Relaxed point defects in CoNiSiBe (P21)

Each is one defect in a periodic cell, named by the atoms that it adds and removes. Nearby atoms may have rearranged, and its site needn't be the most stable one. Unless it was free, the lattice is the bulk crystal's, which may come from another functional.

One interstitial H atom (Be16Co16HNi16Si16, net moment 16.7 μB), relaxed in r2SCAN with the lattice free:
65
Lattice="0.0059 8.6854 -0.0034 8.5881 -21.7077 0.0214 -12.9023 21.7081 -8.6443" pbc="T T T"
Be -5.832 5.03 -8.277
Be -5.776 9.329 -8.264
Be -10.045 18.027 -8.262
Be -10.062 22.372 -8.273
Co -4.938 2.766 -8.15
Co -4.924 7.126 -8.151
Co -9.224 15.807 -8.163
Co -9.216 20.151 -8.162
H -4.162 4.136 -7.841
Ni -7.047 12.386 -6.952
Si -7.903 14.496 -6.961
Ni -7.041 16.725 -6.95
Si -7.898 18.833 -6.967
Ni -2.74 -0.623 -6.929
Si -3.613 1.459 -6.942
Ni -2.744 3.709 -6.924
Si -3.574 5.89 -6.915
Si -0.687 -5.048 -5.988
Ni -1.536 -2.808 -5.998
Si -0.683 -0.698 -5.986
Ni -1.549 1.534 -6.006
Si -4.994 7.987 -5.992
Ni -5.847 10.209 -6.014
Ni -5.833 14.556 -6.023
Si -5.039 12.312 -5.928
Co 0.631 -3.736 -4.791
Co 0.639 0.611 -4.793
Co -3.668 4.948 -4.806
Co -3.665 9.295 -4.795
Be 1.475 -5.861 -4.683
Be 1.466 -1.521 -4.679
Be -2.836 2.822 -4.692
Be -2.819 7.17 -4.69
Be -1.464 0.654 -3.941
Be -1.46 4.995 -3.939
Be -5.758 13.688 -3.94
Be -5.756 18.018 -3.949
Co -0.625 -1.559 -3.832
Co -0.622 2.776 -3.845
Co -4.927 11.455 -3.821
Co -4.913 15.806 -3.848
Ni 1.551 -4.98 -2.616
Si 0.703 -2.866 -2.647
Ni 1.553 -0.636 -2.616
Si 0.701 1.471 -2.639
Ni -2.748 3.701 -2.632
Si -3.595 5.809 -2.65
Ni -2.737 8.045 -2.629
Si -3.591 10.151 -2.638
Si 3.605 -9.387 -1.664
Ni 2.759 -7.153 -1.693
Si 3.617 -5.044 -1.674
Ni 2.753 -2.813 -1.68
Si -0.683 3.64 -1.715
Ni -1.537 5.873 -1.702
Si -0.678 7.983 -1.683
Ni -1.53 10.218 -1.698
Co 4.931 -12.418 -0.472
Co 4.926 -8.07 -0.476
Co 0.637 0.615 -0.483
Co 0.642 4.963 -0.496
Be 5.771 -14.541 -0.368
Be 5.775 -10.198 -0.372
Be 1.483 -1.51 -0.373
Be 1.505 2.804 -0.396
